Relaxed structures: P63/mmc Ti(0001) on Pm-3m PrB6(111)

4 cells of Ti(0001) on 1 of PrB6(111), with [1-210] along [10-1]; the film is strained by −0.2% and −0.2% in the plane and +0.2% along its normal. The learned potential PET-MAD placed the film on the substrate, for up to three pairs of terminations. DFT then relaxed up to 6 Å on each side of the interface, with the rest of the substrate held and the rest of the film rigid, and the same atoms of each slab alone.

The interface (30 B, 5 Pr and 20 Ti atoms), relaxed in r2SCAN+rVV10:
55
Lattice="5.8479 0 0 -2.9239 5.0644 0 0 0 34.56" pbc="T T F"
B 0.807 0.465 6.505
B 5.043 0.464 6.511
B 2.927 4.136 6.507
Pr -0.007 3.375 6.918
B 2.065 1.194 7.244
B 3.784 1.193 7.244
B 2.924 2.679 7.239
B 2.923 0.69 8.726
B 2.056 2.191 8.722
B 3.789 2.19 8.724
Pr 2.926 5.059 9.281
B -0.88 2.872 9.7
B 0.877 2.871 9.699
B -0.003 4.393 9.701
B 0.001 2.368 11.142
B -0.875 3.882 11.142
B 0.873 3.881 11.142
Pr 2.924 1.688 11.655
B 0.001 1.015 12.106
B -2.046 4.558 12.109
B 2.046 4.558 12.106
B 0.882 0.51 13.534
B 4.967 0.51 13.531
B 2.923 4.047 13.534
Pr 0.003 3.375 14.204
B 2.048 1.181 14.512
B 3.803 1.181 14.511
B 2.926 2.701 14.512
B 2.927 0.641 15.953
B 2.023 2.209 15.953
B 3.832 2.21 15.953
Pr -2.921 5.064 16.259
B -0.899 2.853 17.071
B 0.906 2.854 17.071
B 0.004 4.418 17.072
Ti 2.926 1.688 18.105
Ti 0.003 1.746 18.996
Ti -1.406 4.189 19
Ti 1.415 4.191 18.996
Ti 1.507 0.866 21.125
Ti 4.352 0.866 21.122
Ti 2.929 3.329 21.126
Ti 0.007 3.374 21.289
Ti 0.005 1.687 23.474
Ti 2.929 1.687 23.474
Ti -1.457 4.22 23.474
Ti 1.466 4.22 23.474
Ti 1.468 0.843 25.835
Ti 4.391 0.843 25.835
Ti 0.005 3.375 25.835
Ti 2.929 3.375 25.835
Ti -0.001 1.68 28.01
Ti 2.923 1.68 28.01
Ti -1.463 4.212 28.01
Ti 1.461 4.212 28.01

The slab of Pm-3m PrB6(111) alone (30 B and 5 Pr atoms), relaxed in r2SCAN+rVV10:
35
Lattice="5.8479 0 0 -2.9239 5.0644 0 0 0 24" pbc="T T F"
B 0.807 0.465 6.867
B 5.043 0.464 6.873
B 2.927 4.136 6.869
Pr -0.007 3.375 7.279
B 2.065 1.194 7.605
B 3.784 1.193 7.606
B 2.924 2.679 7.601
B 2.923 0.69 9.087
B 2.056 2.191 9.084
B 3.789 2.19 9.086
Pr 2.926 5.059 9.643
B -0.88 2.872 10.062
B 0.877 2.871 10.061
B -0.003 4.393 10.063
B 0.001 2.368 11.504
B -0.875 3.882 11.504
B 0.873 3.881 11.504
Pr 2.924 1.688 12.017
B 0.002 1.017 12.473
B -2.045 4.557 12.473
B 2.045 4.555 12.473
B 0.887 0.51 13.904
B 4.969 0.508 13.906
B 2.926 4.042 13.904
Pr 0.002 3.375 14.346
B 2.051 1.178 14.887
B 3.808 1.178 14.887
B 2.93 2.699 14.887
B 2.93 0.679 16.344
B 2.061 2.187 16.345
B 3.802 2.188 16.344
Pr -2.922 5.063 16.632
B -0.803 2.906 17.129
B 0.816 2.906 17.128
B 0.006 4.307 17.129

The strained slab of P63/mmc Ti(0001) alone (20 Ti atoms), relaxed in r2SCAN+rVV10:
20
Lattice="5.8479 0 0 -2.9239 5.0644 0 0 0 22.4" pbc="T T F"
Ti -0.004 1.698 6.684
Ti 2.919 1.699 6.683
Ti -1.462 4.232 6.684
Ti 1.458 4.231 6.681
Ti 1.468 0.85 8.834
Ti 4.391 0.849 8.832
Ti 0.007 3.381 8.833
Ti 2.93 3.383 8.832
Ti 0.011 1.692 11.2
Ti 2.935 1.692 11.2
Ti -1.451 4.225 11.2
Ti 1.473 4.225 11.2
Ti 1.474 0.848 13.562
Ti 4.398 0.848 13.562
Ti 0.012 3.38 13.562
Ti 2.936 3.38 13.562
Ti 0.006 1.685 15.736
Ti 2.929 1.685 15.736
Ti -1.456 4.217 15.736
Ti 1.467 4.217 15.736
